Relaxed crystal structures

LiHg2AlTe4 (Pmn21), relaxed in r2SCAN+rVV10:
{"group": "Pmn2_1", "cell": {"a": 9.07, "b": 7.689, "c": 7.385}, "sites": [["Li", "2a", 0, 0.1607, 0], ["Hg", "4b", 0.247, 0.3267, 0.4927], ["Al", "2a", 0, 0.8253, 0.4979], ["Te", "2a", 0, 0.143, 0.6293], ["Te", "2a", 0, 0.8347, 0.1427], ["Te", "4b", 0.2559, 0.322, 0.1094]]}

Mg2HgTe3 (P3m1), relaxed in r2SCAN+rVV10:
{"group": "P3m1", "cell": {"a": 4.588, "c": 11.142}, "sites": [["Hg", "1a", 0, 0, 0], ["Te", "1a", 0, 0, 0.2541], ["Mg", "1b", "1/3", "2/3", 0.3316], ["Te", "1b", "1/3", "2/3", 0.5828], ["Mg", "1c", "2/3", "1/3", 0.6622], ["Te", "1c", "2/3", "1/3", 0.9123]]}

CuHg2AlTe4 (I-42m), relaxed in r2SCAN+rVV10:
{"group": "I-42m", "cell": {"a": 6.239, "c": 12.615}, "sites": [["Cu", "2a", 0, 0, 0], ["Hg", "4d", 0, 0.5, 0.25], ["Al", "2b", 0, 0, 0.5], ["Te", "8i", 0.246, 0.246, 0.1112]]}
